Relaxed surfaces of NP23As8Ga32 (I-42m)

Miller indices refer to the conventional cell with roughly a = 10.9 Å, c = 21.9 Å. A slab's termination, or an adsorbate's site, needn't be the most stable one. Unless it was free, the lattice is the bulk crystal's, which may come from another functional.

A (110) slab (16 As, 64 Ga, 2 N and 46 P atoms), relaxed in r2SCAN with the first 61 atoms held:
128
Lattice="13.4067 0 0 -4.4652 12.6413 0 0 0 27.7618" pbc="T T F"
P 6.703 0 10.841
Ga -0.003 2.405 10.842
P 2.235 3.16 10.841
As 8.939 3.16 10.833
Ga 2.202 5.522 10.84
P -2.233 6.321 10.841
Ga 4.468 8.726 10.84
As 0.003 9.481 10.849
P 6.706 9.481 10.841
Ga 6.672 11.843 10.842
Ga -2.281 8.707 10.876
Ga -0.028 11.892 10.876
As -4.463 12.639 10.915
Ga 3.371 2.356 12.75
Ga 7.842 8.678 12.75
P 3.279 0.004 12.821
P 10.131 0.001 12.815
Ga 10.08 2.353 12.802
P -1.092 3.088 12.815
P 5.587 3.159 12.767
Ga -1.096 5.473 12.761
Ga 5.608 5.516 12.772
P 1.113 6.314 12.775
P 7.824 6.321 12.767
Ga 1.14 8.677 12.817
P 3.359 9.489 12.775
P 10.03 9.548 12.821
Ga 3.416 11.852 12.761
Ga -3.478 11.943 13.05
N 0 0 14.712
As 6.708 0.006 14.712
Ga -0.027 2.055 14.712
Ga 6.708 2.418 14.712
As 2.19 3.101 14.712
P 8.944 3.157 14.712
Ga 2.214 5.541 14.712
Ga 8.896 5.511 14.712
P 4.471 6.321 14.712
As 11.17 6.314 14.712
Ga -2.241 8.729 14.712
Ga 4.454 8.708 14.712
P -0.002 9.485 14.712
As 6.746 9.543 14.712
Ga -0.035 11.847 14.712
Ga 6.995 11.982 14.712
Ga -3.478 11.943 16.374
P 3.279 0.004 16.603
P 10.131 0.001 16.608
Ga 10.08 2.353 16.622
P -1.092 3.088 16.608
P 1.113 6.314 16.649
Ga 1.14 8.677 16.607
P 3.359 9.489 16.649
P 10.03 9.548 16.603
Ga 3.371 2.356 16.674
P 5.587 3.159 16.657
Ga -1.096 5.473 16.663
Ga 5.608 5.516 16.651
P 7.824 6.321 16.657
Ga 7.842 8.678 16.674
Ga 3.416 11.852 16.663
As -2.09 6.233 6.638
As 2.369 12.536 6.638
As 2.459 3.164 6.663
As 6.778 9.269 6.663
P 9.042 3.087 6.764
P 0.092 9.418 6.78
P -4.365 12.57 6.844
Ga 0.325 2.206 7.368
Ga 7.006 2.171 7.364
Ga 9.228 5.312 7.364
N 4.398 6.372 7.435
Ga -1.941 8.508 7.383
Ga 0.272 11.638 7.383
Ga 6.97 11.6 7.368
Ga 2.753 5.459 7.467
Ga 4.711 8.228 7.467
Ga 5.556 5.553 8.746
Ga 3.335 2.399 8.846
Ga 10.064 2.364 8.786
Ga -1.128 5.565 8.825
Ga 1.108 8.699 8.809
Ga 7.79 8.698 8.846
Ga 3.318 11.851 8.825
P 3.339 0.031 8.924
P -1.123 3.197 8.903
P 5.562 3.186 8.877
P 1.113 6.345 8.894
P 7.79 6.336 8.877
P 3.33 9.478 8.894
P 10.024 9.483 8.924
Ga -3.338 11.844 8.861
P 5.553 12.635 8.903
Ga 6.657 2.366 10.839
Ga 8.928 5.576 10.839
As 4.489 6.308 10.818
As 13.388 0.013 18.497
P 6.669 0.018 18.554
Ga -0.033 2.431 18.644
P 2.206 3.178 18.582
As 8.921 3.173 18.61
As 4.448 6.336 18.637
P 11.145 6.347 18.554
Ga -2.314 8.726 18.606
As -0.015 9.494 18.596
P 6.68 9.503 18.582
Ga -0.057 11.917 18.606
Ga 6.638 11.862 18.644
Ga 6.632 2.371 18.655
Ga 2.159 5.533 18.656
Ga 8.915 5.598 18.655
Ga 4.444 8.763 18.656
Ga 3.623 2.18 20.124
Ga -0.853 5.357 20.12
Ga 8.093 8.499 20.124
Ga -2.994 11.601 20.074
Ga 3.607 11.662 20.12
Ga 10.405 2.123 20.164
Ga 5.942 5.28 20.184
Ga 1.461 8.449 20.168
P 5.689 3.041 20.729
P -0.981 3.113 20.709
P 1.209 6.215 20.726
P 7.968 6.265 20.729
P -3.246 9.38 20.691
P 3.484 9.431 20.726
P 5.679 12.53 20.709
P -0.984 12.578 20.691

A (102) slab (24 As, 96 Ga, 3 N and 69 P atoms), relaxed in r2SCAN:
192
Lattice="10.9488 0 0 0 30.9631 0 0 0 25.6407" pbc="T T F"
As 8.316 21.259 6.646
As 8.333 29.076 6.621
As 8.342 13.519 6.695
As 8.106 5.663 6.826
P 8.271 9.662 6.844
P 8.294 17.389 6.831
P 8.279 25.173 6.77
P 8.071 2.084 6.987
Ga 7.226 0.034 7.439
Ga 7.228 15.468 7.424
Ga 7.215 19.308 7.418
Ga 7.234 23.237 7.368
Ga 7.234 27.114 7.363
Ga 7.234 7.746 7.48
Ga 7.21 11.585 7.454
Ga 6.911 3.874 7.863
P 0.057 0.015 8.683
P 0.073 3.904 8.744
P 0.058 7.68 8.702
P 0.087 11.629 8.729
P 0.086 19.361 8.694
P 0.078 23.19 8.678
Ga 9.744 25.163 8.711
P 0.082 27.133 8.661
Ga 9.698 1.97 8.788
Ga 9.75 9.665 8.778
Ga 9.735 17.402 8.788
Ga 9.674 21.272 8.797
Ga 9.673 29.047 8.783
P 5.404 0.112 8.92
Ga 9.628 5.783 8.858
Ga 9.662 13.53 8.866
P 0.075 15.439 8.92
P 5.377 15.421 8.908
P 5.393 19.318 8.939
P 5.4 23.212 8.863
P 5.397 27.182 8.865
P 5.416 7.609 8.962
P 5.385 11.599 8.971
N 5.468 3.892 9.258
Ga 4.208 21.276 9.346
Ga 4.284 25.195 9.311
Ga 4.194 29.131 9.35
Ga 4.285 9.589 9.403
Ga 4.129 13.528 9.406
Ga 4.215 17.358 9.378
Ga 4.496 2.222 9.464
Ga 4.433 5.529 9.487
Ga 1.122 7.654 10.744
Ga 1.084 23.179 10.747
As 8.209 25.156 10.731
Ga 1.09 27.141 10.726
Ga 1.114 30.957 10.728
As 8.207 1.944 10.834
Ga 1.096 3.911 10.808
P 8.164 5.791 10.848
As 8.219 9.673 10.803
Ga 1.09 11.648 10.798
P 8.216 13.573 10.846
As 8.24 17.368 10.814
Ga 1.096 19.384 10.759
P 8.192 21.275 10.774
P 8.184 29.039 10.756
As 2.599 1.979 10.874
P 2.623 5.75 10.907
As 2.519 9.655 10.941
Ga 6.806 15.436 10.932
P 2.543 21.285 10.902
Ga 6.827 23.181 10.897
As 2.529 25.162 10.873
Ga 6.831 27.133 10.893
P 2.534 29.046 10.905
Ga 6.822 30.937 10.941
Ga 6.79 3.897 10.987
Ga 6.828 7.708 10.986
Ga 6.854 11.653 10.986
P 2.487 13.568 11
As 2.472 17.374 10.961
Ga 6.856 19.356 10.958
Ga 0.895 15.438 11.086
Ga 9.497 29.026 12.733
Ga 4.011 5.797 12.836
Ga 9.48 5.806 12.831
P 10.859 7.742 12.819
P 5.385 11.595 12.835
P 10.838 11.693 12.84
Ga 4.022 13.524 12.806
Ga 9.62 13.78 12.799
P 5.372 15.477 12.82
N 10.781 15.477 12.82
Ga 9.62 17.174 12.841
Ga 4.022 17.43 12.835
P 10.838 19.26 12.8
P 5.385 19.359 12.806
Ga 9.497 21.241 12.768
Ga 4.016 21.294 12.769
P 5.384 23.224 12.776
P 10.859 23.212 12.821
Ga 9.48 25.147 12.81
Ga 4.011 25.157 12.805
P 5.371 27.095 12.767
P 10.847 27.083 12.78
Ga 4.003 29.031 12.774
P 5.379 30.958 12.82
P 10.883 30.958 12.82
Ga 4.003 1.923 12.866
Ga 9.497 1.928 12.907
P 5.371 3.858 12.874
P 10.847 3.871 12.861
P 5.384 7.729 12.865
Ga 4.016 9.659 12.871
Ga 9.497 9.712 12.873
Ga 0.895 15.516 14.555
P 2.487 17.385 14.641
Ga 6.822 0.016 14.7
P 2.534 1.908 14.736
Ga 6.831 3.82 14.748
Ga 6.827 7.772 14.743
P 2.543 9.668 14.739
Ga 6.856 11.597 14.682
As 2.472 13.58 14.679
Ga 6.806 15.518 14.708
Ga 6.854 19.3 14.655
As 2.519 21.299 14.7
Ga 6.828 23.246 14.655
P 2.623 25.204 14.734
Ga 6.79 27.057 14.654
As 2.529 5.791 14.768
As 8.24 13.585 14.827
P 8.216 17.381 14.794
Ga 1.09 19.306 14.843
As 8.219 21.28 14.837
P 8.164 25.162 14.792
Ga 1.096 27.043 14.833
As 2.599 28.974 14.766
As 8.207 29.009 14.807
P 8.184 1.915 14.885
Ga 1.09 3.812 14.914
As 8.209 5.798 14.91
Ga 1.084 7.775 14.894
P 8.192 9.678 14.866
Ga 1.096 11.569 14.881
Ga 1.122 23.299 14.897
Ga 1.114 30.96 14.913
Ga 4.129 17.426 16.235
Ga 4.285 21.364 16.238
Ga 4.433 25.424 16.154
Ga 4.496 28.732 16.177
Ga 4.194 1.822 16.291
Ga 4.284 5.759 16.329
Ga 4.208 9.678 16.295
Ga 4.215 13.596 16.263
N 5.468 27.062 16.383
P 5.393 11.636 16.702
P 0.075 15.514 16.72
P 5.377 15.532 16.733
P 5.385 19.354 16.67
P 5.416 23.345 16.679
P 5.404 30.841 16.721
P 5.397 3.771 16.775
P 5.4 7.742 16.778
Ga 9.674 9.681 16.844
Ga 9.662 17.424 16.774
Ga 9.628 25.17 16.783
Ga 9.673 1.907 16.857
Ga 9.744 5.791 16.93
P 0.086 11.593 16.947
Ga 9.735 13.552 16.853
P 0.087 19.325 16.912
Ga 9.75 21.289 16.863
P 0.058 23.273 16.939
P 0.073 27.049 16.896
Ga 9.698 28.983 16.853
P 0.082 3.82 16.979
P 0.078 7.763 16.962
P 0.057 30.939 16.958
Ga 6.911 27.08 17.778
Ga 7.215 11.645 18.222
Ga 7.228 15.485 18.217
Ga 7.21 19.369 18.186
Ga 7.234 23.208 18.161
Ga 7.226 30.92 18.202
Ga 7.234 3.84 18.277
Ga 7.234 7.717 18.273
P 8.071 28.87 18.653
P 8.294 13.565 18.809
P 8.271 21.291 18.797
As 8.106 25.291 18.815
P 8.279 5.78 18.871
As 8.342 17.434 18.945
As 8.333 1.878 19.019
As 8.316 9.694 18.994

A (110) slab (16 As, 64 Ga, 2 N and 46 P atoms), relaxed in r2SCAN with the first 63 atoms held:
128
Lattice="13.4067 0 0 -4.4652 12.6413 0 0 0 27.5895" pbc="T T F"
P 0 0 10.915
Ga -0.017 2.388 10.915
Ga 6.695 2.408 10.915
As 2.276 3.223 10.915
P 8.934 3.164 10.915
Ga 8.9 5.527 10.915
Ga 2.524 5.662 10.915
As -2.228 6.327 10.915
N 4.471 6.321 10.915
Ga 4.444 8.376 10.915
Ga -2.228 8.738 10.915
As 6.661 9.422 10.915
P 0.008 9.477 10.915
Ga -0.04 11.832 10.915
Ga 6.684 11.862 10.915
As 2.234 12.635 10.915
Ga 5.458 5.622 12.577
Ga 10.076 2.356 12.81
P 5.559 3.228 12.806
P 1.195 6.322 12.812
P 7.75 6.324 12.806
Ga 1.144 8.674 12.825
P 3.379 9.409 12.812
P 3.353 0.001 12.86
Ga 3.372 2.358 12.878
P -1.112 3.168 12.852
Ga -1.055 5.531 12.866
Ga 7.841 8.677 12.878
P -3.349 9.479 12.86
Ga -3.328 11.837 12.855
Ga 3.375 11.794 12.866
P 5.584 12.634 12.852
As 4.473 6.319 14.712
P 6.703 0 14.786
Ga -0.003 2.405 14.787
Ga 6.655 2.386 14.751
P 2.235 3.16 14.786
As 8.939 3.16 14.778
Ga 2.202 5.522 14.785
Ga 8.908 5.572 14.751
P -2.233 6.321 14.786
Ga -2.281 8.707 14.822
Ga 4.468 8.726 14.785
As 0.003 9.481 14.794
P 6.706 9.481 14.786
Ga 6.672 11.843 14.787
Ga -0.028 11.892 14.822
As -4.463 12.639 14.861
Ga 3.371 2.356 16.695
Ga 10.08 2.353 16.747
P 5.587 3.159 16.713
Ga -1.096 5.473 16.706
Ga 5.608 5.516 16.718
P 1.113 6.314 16.72
P 7.824 6.321 16.713
Ga 7.842 8.678 16.695
P 3.359 9.489 16.72
Ga 3.416 11.852 16.706
P 3.279 0.004 16.767
P 10.131 0.001 16.761
P -1.092 3.088 16.761
Ga 1.14 8.677 16.763
P 10.03 9.548 16.767
As 9.051 3.081 6.743
As 0.14 9.384 6.724
As -4.329 12.545 6.722
P 2.336 3.091 6.846
P 6.805 9.409 6.846
As 4.661 6.186 6.901
P -2.169 6.251 6.915
P 2.325 12.604 6.915
Ga 0.3 2.184 7.447
Ga 6.982 11.632 7.447
Ga 6.959 2.207 7.512
Ga 2.511 5.307 7.464
Ga 9.178 5.345 7.512
Ga -1.955 8.479 7.468
Ga 4.773 8.506 7.464
Ga 0.296 11.661 7.468
Ga 3.35 2.374 8.881
Ga 10.023 2.393 8.92
Ga -1.076 5.531 8.908
Ga 1.097 8.707 8.906
Ga 7.819 8.692 8.881
Ga 3.368 11.814 8.908
Ga -3.383 11.876 8.914
P 3.314 0.011 8.987
P 10.039 0.019 8.981
P 12.267 3.169 8.981
P 5.536 3.25 9.042
P 1.166 6.348 9.03
P 7.721 6.338 9.042
P 3.344 9.427 9.03
P 10.035 9.513 8.987
Ga 5.421 5.648 9.211
Ga -3.467 11.936 16.923
N 13.393 0.01 18.558
P 4.446 6.338 18.617
As 6.694 0.001 18.717
Ga -0.039 2.048 18.673
Ga 6.686 2.43 18.721
As 2.171 3.128 18.66
P 8.925 3.17 18.663
Ga 8.877 5.528 18.721
Ga 2.198 5.573 18.706
As -2.237 6.329 18.717
Ga 4.419 8.713 18.706
Ga -2.275 8.777 18.748
P -0.026 9.501 18.676
As 6.715 9.552 18.66
Ga -0.092 11.863 18.748
Ga 6.998 11.996 18.673
Ga -3.318 11.83 19.915
Ga 3.689 2.141 20.206
Ga 10.369 2.148 20.167
Ga -0.7 5.191 20.184
Ga 5.857 5.34 20.181
Ga 8.151 8.449 20.206
Ga 1.404 8.49 20.203
Ga 3.814 11.572 20.184
P -0.938 2.923 20.708
P -3.328 9.619 20.706
P -1.237 12.576 20.706
P 5.873 12.552 20.708
P 5.714 3.105 20.784
P 1.281 6.242 20.785
P 7.917 6.219 20.784
P 3.483 9.354 20.785

A (211) slab (24 As, 96 Ga, 3 N and 69 P atoms), relaxed in r2SCAN with the first 78 atoms held:
192
Lattice="13.4067 0 0 -0.0055 20.4815 0 0 0 28.0702" pbc="T T F"
As 4.468 4.386 11.225
P 11.171 4.389 11.218
P 4.465 14.63 11.218
As 11.164 14.636 11.22
Ga 2.184 5.093 11.543
Ga 8.933 5.088 11.502
Ga 2.208 15.351 11.512
Ga 8.89 15.379 11.524
P 10.025 10.927 11.748
P 3.353 10.964 11.814
P 3.279 0.711 11.855
P 10.131 0.716 11.851
Ga 7.881 1.468 12.099
Ga 1.134 11.732 12.081
Ga 7.837 11.705 12.143
Ga 0.987 1.275 12.332
As 8.939 7.345 12.344
P 2.233 7.315 12.413
As 2.184 17.61 12.435
P 8.938 17.559 12.414
Ga 13.373 8.022 12.663
Ga 6.667 8.055 12.714
Ga 6.702 18.243 12.693
Ga 13.374 18.579 12.83
P 1.089 3.578 13.026
P 7.824 3.651 13.005
P 1.107 13.904 13.014
P 7.819 13.894 13.018
Ga 12.308 4.411 13.288
Ga 5.602 14.641 13.318
Ga 12.305 14.677 13.344
Ga 5.605 4.387 13.352
N 0 0 13.607
As -0.003 10.244 13.6
P 6.701 10.241 13.607
As 6.703 20.476 13.605
Ga 11.46 0.61 13.856
Ga 4.43 0.735 13.907
Ga 4.463 10.939 13.893
Ga 11.12 10.971 13.867
P 5.578 6.59 14.206
P 12.289 6.586 14.196
P 5.581 16.822 14.214
P 12.309 16.905 14.196
Ga 10.073 7.329 14.505
Ga 3.369 7.374 14.51
Ga 3.365 17.558 14.533
Ga 10.074 17.581 14.486
P 4.463 2.922 14.8
As 11.212 2.868 14.778
P 11.169 13.167 14.802
As 4.468 13.14 14.871
Ga 2.224 3.622 15.086
Ga 8.919 3.641 15.094
Ga 8.903 13.847 15.118
Ga 2.196 13.906 15.104
Ga 0.987 0.018 15.41
P 10.052 9.514 15.391
P 3.274 19.763 15.356
P 10.126 19.764 15.363
P 3.373 9.561 15.462
Ga 1.138 10.247 15.728
Ga 7.836 10.264 15.678
Ga 7.875 20.475 15.712
As 2.228 5.858 15.999
P 8.936 5.852 15.996
P 2.23 16.092 15.996
As 8.933 16.089 16.004
Ga 6.679 6.573 16.291
Ga 13.361 6.601 16.302
Ga 6.65 16.796 16.322
Ga 13.398 16.792 16.281
P 1.089 2.149 16.527
P 7.824 2.186 16.592
P 1.19 12.419 16.629
P 7.744 12.415 16.634
Ga 5.605 2.954 16.86
Ga 12.346 13.172 16.878
P 11.807 8.869 7.13
P 12.044 19.009 7.127
P 5.299 19.097 7.079
P 5.495 8.708 7.189
As 4.762 16.773 7.317
As 11.266 6.567 7.379
P 4.821 6.555 7.456
P 11.494 16.842 7.495
Ga 3.531 20.362 7.839
Ga 10.343 20.429 7.833
Ga 3.775 10.142 7.863
P 3.556 2.193 8.026
P 10.234 2.268 8.032
P 10.145 12.271 8.019
P 3.566 12.468 8.03
Ga 9.996 9.944 8.066
Ga 2.69 6.567 8.327
Ga 2.602 16.831 8.323
Ga 9.364 16.826 8.342
Ga 9.195 6.884 8.51
Ga 8.145 2.834 8.828
As 2.036 8.799 8.773
Ga 1.469 12.989 8.827
As 8.721 19.045 8.847
Ga 1.532 2.801 8.913
Ga 8.187 13.062 8.864
P 2.044 18.99 8.912
N 8.814 8.729 9.039
Ga 6.854 9.228 9.134
Ga 13.108 9.437 9.056
Ga 13.195 19.606 9.115
Ga 6.419 19.694 9.096
P 1.151 5.089 9.331
P 1.153 15.294 9.334
P 7.853 15.335 9.339
P 7.826 5.144 9.361
Ga 12.214 5.894 9.638
Ga 5.562 5.934 9.663
Ga 5.538 16.141 9.651
Ga 12.307 16.214 9.695
As 6.684 11.577 9.936
P 13.347 11.642 9.939
P 6.656 1.428 9.974
As 13.363 1.38 10.042
Ga 11.113 12.404 10.226
Ga 4.395 2.155 10.288
Ga 11.092 2.225 10.283
Ga 4.408 12.443 10.28
P 5.586 8.032 10.695
P 12.209 8.013 10.651
P 5.543 18.251 10.689
Ga 9.948 8.802 10.796
P 12.26 18.312 10.787
Ga 3.329 8.779 10.936
Ga 3.345 19.045 10.95
Ga 10.023 19.029 10.975
Ga 12.325 2.93 16.959
Ga 5.474 12.953 17.121
P 0.022 8.774 17.226
P 6.728 18.999 17.211
As 0.055 19.055 17.162
As 6.737 8.821 17.275
Ga 4.455 19.757 17.412
Ga 11.18 9.523 17.456
Ga 4.433 9.722 17.516
Ga 11.138 19.773 17.464
P 5.591 5.119 17.793
P 12.248 5.137 17.796
P 5.558 15.256 17.822
P 12.312 15.336 17.775
Ga 3.338 16.004 18.147
Ga 3.348 5.761 18.181
Ga 9.999 5.829 18.18
N 4.45 11.649 18.239
Ga 10.06 15.994 18.202
As 4.413 1.524 18.386
P 11.102 1.505 18.376
As 11.136 11.778 18.416
Ga 2.07 2.226 18.731
Ga 2.502 12.328 18.68
Ga 8.825 2.246 18.781
Ga 8.792 12.537 18.778
P 3.343 8.025 18.861
P 3.401 18.244 18.897
P 10.047 18.239 18.919
P 10.071 8.08 18.975
Ga 1.206 8.775 19.41
Ga 1.271 19.096 19.431
Ga 7.888 19.053 19.425
Ga 7.92 8.945 19.528
Ga 0.312 5.436 19.599
Ga 6.991 5.564 19.636
Ga 0.408 15.617 19.563
Ga 7.022 15.666 19.62
P 2.317 4.342 19.729
Ga 5.532 10.992 19.77
P 9.057 14.623 19.792
As 9.056 4.404 19.916
As 2.505 14.502 19.865
Ga 12.425 0.597 20.079
Ga 12.622 10.883 20.105
Ga 5.757 0.604 20.166
P 1.485 10.934 20.307
P 7.746 11.171 20.346
P 8.012 0.735 20.38
P 1.261 0.782 20.379
Ga 4.973 8.644 20.364
Ga 11.766 18.725 20.403
Ga 11.791 8.568 20.488
Ga 5.015 18.759 20.49
P 0.224 17.501 20.89
P 6.799 7.418 21.002
As 6.901 17.485 21.147
As 0.226 7.232 21.153

A (103) slab (16 As, 64 Ga, 2 N and 46 P atoms), relaxed in r2SCAN with the first 48 atoms held:
128
Lattice="10.9488 0 0 -5.4744 19.7363 0 0 0 25.693" pbc="T T F"
P 5.478 5.227 10.75
P 0.005 5.304 10.773
P -2.73 15.182 10.764
P 2.73 15.173 10.77
Ga -1.34 7.218 11.111
Ga 4.142 7.169 11.115
Ga 1.349 17.048 11.138
Ga -4.103 17.065 11.126
P 0 9.109 11.532
P 5.474 9.105 11.527
As -2.685 19.015 11.495
As 2.685 19.019 11.501
Ga 6.65 1.207 11.667
Ga 1.35 1.164 11.915
Ga -1.35 11.004 11.941
Ga 4.092 11 11.967
P 2.796 2.995 12.237
P 8.152 3.002 12.233
P 5.469 12.894 12.289
P -0.004 12.885 12.37
Ga 1.383 4.873 12.645
Ga -1.349 14.8 12.636
Ga 4.103 14.782 12.647
Ga 6.825 4.898 12.651
As 2.743 6.823 13.048
As 8.217 6.832 13.042
P 0 16.696 13.045
P 5.474 16.696 13.045
Ga 1.35 8.757 13.439
Ga 6.857 8.782 13.445
Ga 4.103 18.609 13.443
Ga -1.349 18.591 13.454
P 5.47 0.77 13.72
P -0.005 0.761 13.801
P -2.678 10.66 13.853
P 2.678 10.653 13.857
Ga 4.124 2.651 14.149
Ga 9.566 2.655 14.123
Ga 6.825 12.491 14.175
Ga 1.175 12.448 14.423
P 0 4.55 14.563
P 5.474 4.546 14.558
As -2.685 14.376 14.595
As 2.685 14.372 14.589
Ga 4.135 6.437 14.979
Ga -1.333 6.486 14.975
Ga -4.103 16.327 14.964
Ga 1.349 16.344 14.952
P -0.012 5.956 6.9
As 1.999 15.193 7.134
As -3.395 15.275 7.099
P 4.852 5.434 7.167
P 5.657 9.624 7.465
P 0.225 9.827 7.499
P -2.508 19.62 7.545
P 2.578 19.605 7.62
Ga 4.345 7.645 7.797
Ga -0.969 7.791 7.753
Ga -3.805 17.611 7.85
Ga 1.564 17.517 7.861
As 8.239 3.608 8.183
Ga 1.826 1.755 8.307
Ga 4.703 11.589 8.282
Ga -0.768 11.717 8.331
As 3.073 4.028 8.378
P 5.736 13.889 8.358
P 0.247 13.97 8.446
Ga 6.898 1.636 8.716
Ga 6.74 5.442 8.771
Ga 1.254 5.734 8.79
Ga 3.956 15.436 8.794
Ga -1.531 15.526 8.814
P 8.135 7.46 9.196
P 5.306 17.419 9.247
P 2.648 7.583 9.344
P -0.194 17.474 9.329
Ga 6.843 9.394 9.531
Ga 4.064 19.412 9.481
Ga 1.34 9.507 9.562
Ga -1.222 19.608 9.615
P 0.047 1.58 9.922
As -2.676 11.432 9.892
As 2.824 11.459 9.909
N 5.431 1.488 10.057
Ga 9.512 3.466 10.281
Ga 4.312 3.198 10.369
Ga 6.832 13.353 10.408
Ga 1.36 13.348 10.481
P -0.011 8.43 15.317
P -2.758 18.206 15.296
P 2.742 18.2 15.305
P 5.44 8.391 15.383
Ga 6.718 0.231 15.729
Ga 1.188 0.201 15.814
Ga -1.176 10.504 15.768
Ga 3.938 10.211 15.87
N 0.01 12.154 16.015
As 2.688 2.17 16.101
As 8.172 2.228 16.135
P 5.437 12.097 16.097
Ga 1.304 4.131 16.487
Ga 6.844 4.222 16.489
Ga -1.09 13.819 16.479
Ga 4.173 14.033 16.575
P 2.622 6.143 16.778
Ga 7.278 8.274 16.812
P 8.244 6.14 16.938
P 0.083 15.889 16.85
P 5.563 15.959 16.919
Ga -1.506 17.653 17.232
Ga 3.974 17.741 17.301
Ga 1.053 7.991 17.391
Ga 1.435 11.999 17.398
Ga 4.509 1.71 17.61
Ga 7.247 12.019 17.559
Ga 10.003 1.964 17.701
P 0.049 19.423 17.775
As -2.412 10.002 17.878
P 5.469 19.584 17.86
Ga 4.004 4.898 17.974
As 2.554 9.896 17.964
Ga -3.221 15.883 17.99
Ga 2.174 15.932 18.019
Ga -0.588 6.049 18.081
P -2.419 13.695 18.45
P 2.738 13.674 18.427
P 5.659 3.581 18.55
P 0.189 3.867 18.54
